Relaxed structures: P6/mmm CoSn(0001) on P-62m TaN(10-10)

2 cells of CoSn(0001) on 3 of TaN(10-10), with [11-20] along [1-210]; the film is strained by −0.7% and −3.8% in the plane and +1.3% along its normal. The learned potential PET-MAD placed the film on the substrate, for up to three pairs of terminations. DFT then relaxed up to 6 Å on each side of the interface, with the rest of the substrate held and the rest of the film rigid, and the same atoms of each slab alone.

The interface (18 Co, 27 N, 18 Sn and 27 Ta atoms), relaxed in r2SCAN+rVV10:
90
Lattice="0 5.1927 0 -8.7149 0 0 0 0 38.4" pbc="T T F"
N -8.71 4.114 6.781
N -5.805 4.114 6.781
N -2.9 4.114 6.781
Ta -7.257 2.806 7.162
Ta -4.353 2.806 7.162
Ta -1.447 2.806 7.162
Ta -8.714 0.018 8.437
Ta -5.809 0.018 8.437
Ta -2.904 0.018 8.437
N -8.711 2.041 8.526
N -5.806 2.041 8.526
N -2.901 2.041 8.526
Ta -7.261 2.6 10.029
Ta -4.356 2.6 10.029
Ta -1.451 2.6 10.029
N -5.809 4.197 10.231
N -2.904 4.197 10.231
N 0.001 4.197 10.231
N -5.809 1.585 11.258
N -2.904 1.585 11.258
N 0.001 1.585 11.258
Ta -7.262 0.003 11.499
Ta -4.357 0.003 11.499
Ta -1.452 0.003 11.499
Ta -5.81 2.596 13.011
Ta -2.905 2.596 13.011
Ta 0 2.596 13.011
N -5.81 4.636 13.011
N -2.905 4.636 13.011
N 0 4.636 13.011
Ta -7.262 5.188 14.504
Ta -4.358 5.192 14.51
Ta -1.452 5.192 14.51
N -8.711 1.572 14.767
N -5.814 1.572 14.767
N -2.905 1.573 14.764
N -8.71 4.181 15.75
N -5.816 4.181 15.75
N -2.905 4.181 15.755
Ta -7.263 2.592 16.003
Ta -4.36 2.591 15.988
Ta -1.45 2.591 15.988
Ta -5.791 0.004 17.536
Ta -0.019 0.004 17.536
N -8.686 2.032 17.482
N -5.839 2.032 17.482
N -2.905 2.025 17.474
Ta -2.905 5.184 17.544
Ta -4.415 2.666 18.907
Ta -1.395 2.666 18.907
Ta -7.263 2.619 19.041
N -2.905 4.013 19.243
N -8.7 4.177 19.259
N -5.826 4.177 19.259
Co -7.263 0.042 19.993
Sn -2.905 0.435 20.79
Co -5.253 1.491 20.935
Co -0.557 1.491 20.935
Co -2.905 3.038 20.989
Co -5.274 4.127 21.073
Co -0.536 4.126 21.073
Sn -7.263 2.698 21.922
Sn -4.356 2.793 23.111
Sn -1.455 2.793 23.111
Sn -5.766 0.196 23.201
Sn -0.044 0.196 23.2
Sn -7.263 2.776 25.125
Co -2.905 2.795 25.246
Co -7.263 0.171 25.26
Sn -2.905 0.186 25.258
Co -5.043 1.489 25.28
Co -0.767 1.489 25.279
Co -5.054 4.076 25.299
Co -0.757 4.076 25.3
Sn -5.793 0.186 27.379
Sn -0.018 0.189 27.379
Sn -4.376 2.786 27.379
Sn -1.435 2.783 27.379
Co -7.264 0.187 29.484
Sn -2.909 0.185 29.538
Co -5.086 1.486 29.479
Co -0.731 1.484 29.481
Sn -7.266 2.781 29.538
Co -2.906 2.784 29.484
Co -5.089 4.08 29.481
Co -0.729 4.082 29.479
Sn -5.791 0.188 31.654
Sn -0.021 0.189 31.651
Sn -4.379 2.786 31.651
Sn -1.434 2.784 31.654

The strained slab of P6/mmm CoSn(0001) alone (18 Co and 18 Sn atoms), relaxed in r2SCAN+rVV10:
36
Lattice="0 5.1927 0 -8.7149 0 0 0 0 24" pbc="T T F"
Sn -2.913 0.19 6.484
Sn -7.271 2.786 6.484
Co -7.261 0.188 6.909
Co -5.092 1.485 6.921
Co -0.728 1.478 6.921
Co -2.904 2.785 6.909
Co -5.086 4.075 6.921
Co -0.735 4.081 6.921
Sn -5.79 0.183 8.959
Sn -0.022 0.182 8.959
Sn -4.379 2.779 8.959
Sn -1.432 2.779 8.959
Sn -2.905 0.183 11.048
Sn -7.263 2.779 11.048
Co -7.263 0.183 11.065
Co -5.084 1.481 11.067
Co -0.727 1.481 11.066
Co -2.906 2.779 11.065
Co -5.084 4.077 11.066
Co -0.727 4.077 11.067
Sn -5.792 0.181 13.179
Sn -0.018 0.185 13.18
Sn -4.375 2.781 13.18
Sn -1.435 2.778 13.179
Co -7.263 0.182 15.285
Sn -2.909 0.18 15.339
Co -5.086 1.481 15.28
Co -0.731 1.479 15.281
Sn -7.266 2.777 15.339
Co -2.906 2.779 15.285
Co -5.088 4.076 15.281
Co -0.728 4.077 15.28
Sn -5.791 0.183 17.455
Sn -0.021 0.184 17.452
Sn -4.378 2.781 17.452
Sn -1.433 2.779 17.455

The interface (18 Co, 27 N, 18 Sn and 27 Ta atoms), relaxed in r2SCAN+rVV10:
90
Lattice="0 5.1927 0 -8.7149 0 0 0 0 38.4" pbc="T T F"
Ta -7.262 0.236 7.034
Ta -4.357 0.236 7.034
Ta -1.452 0.236 7.034
N -8.71 1.69 7.009
N -5.805 1.69 7.009
N -2.9 1.69 7.009
N -8.713 4.234 7.961
N -5.808 4.234 7.961
N -2.903 4.234 7.961
Ta -7.26 2.652 8.299
Ta -4.355 2.652 8.299
Ta -1.45 2.652 8.299
Ta -8.714 0 9.828
Ta -5.809 0 9.828
Ta -2.904 0 9.828
N -8.713 2.042 9.794
N -5.808 2.042 9.794
N -2.903 2.042 9.794
Ta -7.262 2.595 11.306
Ta -4.357 2.595 11.306
Ta -1.452 2.595 11.306
N -5.81 4.173 11.584
N -2.905 4.173 11.584
N 0 4.173 11.584
N -5.81 1.577 12.549
N -2.905 1.577 12.549
N 0 1.577 12.549
Ta -7.262 0 12.816
Ta -4.357 0 12.816
Ta -1.452 0 12.816
Ta -8.714 2.593 14.314
Ta -5.81 2.593 14.313
Ta -2.906 2.593 14.314
N -5.81 4.631 14.308
N -2.905 4.63 14.304
N 0 4.631 14.304
Ta -7.262 5.19 15.809
Ta -4.359 5.19 15.809
Ta -1.453 5.189 15.809
N -8.714 1.568 16.065
N -5.81 1.569 16.064
N -2.906 1.568 16.065
N -8.705 4.16 17.025
N -2.915 4.16 17.025
N -5.81 4.183 17.067
Ta -7.262 2.575 17.331
Ta -4.358 2.575 17.331
Ta -1.453 2.593 17.344
N -5.81 2.015 18.721
N -8.675 2.059 18.739
N -2.946 2.059 18.739
Ta -5.81 0.029 18.815
Ta -2.87 0.099 18.751
Ta -0.036 0.099 18.751
Co -5.811 3.129 20.183
Co -8.004 1.946 20.636
Co -3.617 1.946 20.636
Sn -1.453 3.226 20.629
Co -7.787 4.508 20.773
Co -3.835 4.508 20.773
Co -1.453 0.514 20.863
Sn -5.811 0.671 21.623
Sn -8.701 0.552 22.886
Sn -2.92 0.552 22.886
Sn -7.295 3.12 22.88
Sn -4.327 3.12 22.881
Sn -5.811 0.556 24.832
Co -1.454 0.552 25.005
Co -8.024 1.852 25.015
Co -3.597 1.852 25.014
Co -5.811 3.132 24.979
Sn -1.453 3.156 24.98
Co -7.994 4.434 24.994
Co -3.628 4.435 24.995
Sn -8.698 0.536 27.098
Sn -2.924 0.539 27.099
Sn -7.281 3.135 27.099
Sn -4.34 3.132 27.098
Co -1.454 0.537 29.204
Co -7.992 1.835 29.199
Co -3.637 1.834 29.2
Co -5.812 3.133 29.204
Co -7.994 4.43 29.2
Co -3.634 4.431 29.199
Sn -5.814 0.534 29.258
Sn -1.457 3.131 29.258
Sn -8.697 0.537 31.374
Sn -2.927 0.539 31.371
Sn -7.284 3.135 31.371
Sn -4.339 3.134 31.374

The interface (18 Co, 27 N, 18 Sn and 27 Ta atoms), relaxed in r2SCAN+rVV10:
90
Lattice="0 5.1927 0 -8.7149 0 0 0 0 38.4" pbc="T T F"
Ta -8.708 2.646 6.919
Ta -5.803 2.646 6.919
Ta -2.898 2.646 6.919
N -8.712 4.528 7.057
N -5.807 4.528 7.057
N -2.902 4.528 7.057
Ta -7.259 5.159 8.413
Ta -4.354 5.159 8.413
Ta -1.449 5.159 8.413
N -8.711 1.628 8.639
N -5.806 1.628 8.639
N -2.901 1.628 8.639
N -8.712 4.198 9.725
N -5.807 4.198 9.725
N -2.902 4.198 9.725
Ta -7.26 2.612 9.948
Ta -4.355 2.612 9.948
Ta -1.45 2.612 9.948
N -8.713 2.032 11.443
N -5.808 2.032 11.443
N -2.903 2.032 11.443
Ta -8.713 0.012 11.464
Ta -5.808 0.012 11.464
Ta -2.903 0.012 11.464
Ta -7.262 2.596 12.955
Ta -4.357 2.596 12.955
Ta -1.452 2.596 12.955
N -5.81 4.173 13.222
N -2.905 4.173 13.222
N 0 4.173 13.222
N -8.712 1.58 14.187
N -5.813 1.58 14.187
N -2.905 1.582 14.182
Ta -7.263 0.001 14.46
Ta -4.36 0.003 14.452
Ta -1.45 0.003 14.452
Ta -2.905 2.601 15.945
N -2.905 4.64 15.924
Ta -8.712 2.594 15.962
Ta -5.813 2.594 15.962
N -8.71 4.633 15.96
N -5.816 4.633 15.96
Ta -4.364 0.026 17.418
Ta -1.447 0.026 17.418
Ta -7.263 0.011 17.477
N -5.811 1.579 17.729
N -2.905 1.565 17.714
N 0 1.579 17.729
N -2.905 4.242 18.581
N -8.675 4.21 18.814
N -5.851 4.21 18.814
Ta -4.343 2.665 18.86
Ta -1.468 2.665 18.86
Ta -7.263 2.587 18.959
Co -7.264 5.102 20.088
Sn -2.906 5.127 20.674
Co -5.2 1.268 20.814
Co -0.613 1.268 20.815
Co -5.248 3.918 20.862
Co -0.565 3.918 20.863
Co -2.906 2.481 20.957
Sn -7.264 2.476 21.741
Sn -4.367 2.572 22.995
Sn -1.447 2.572 22.995
Sn -5.776 5.166 23.039
Sn -0.038 5.166 23.04
Sn -7.264 2.56 24.991
Co -5.06 1.267 25.131
Co -0.754 1.267 25.13
Co -2.907 2.573 25.142
Co -5.059 3.863 25.135
Co -0.755 3.863 25.136
Co -7.265 5.148 25.11
Sn -2.907 5.164 25.113
Sn -4.377 2.566 27.231
Sn -1.437 2.563 27.231
Sn -5.794 5.159 27.231
Sn -0.02 5.162 27.231
Co -5.088 1.266 29.332
Co -0.733 1.264 29.333
Co -2.908 2.564 29.337
Co -5.09 3.861 29.333
Co -0.73 3.862 29.332
Co -7.265 5.16 29.337
Sn -7.268 2.562 29.39
Sn -2.91 5.158 29.39
Sn -4.38 2.566 31.504
Sn -1.435 2.564 31.507
Sn -5.793 5.161 31.507
Sn -0.023 5.162 31.504
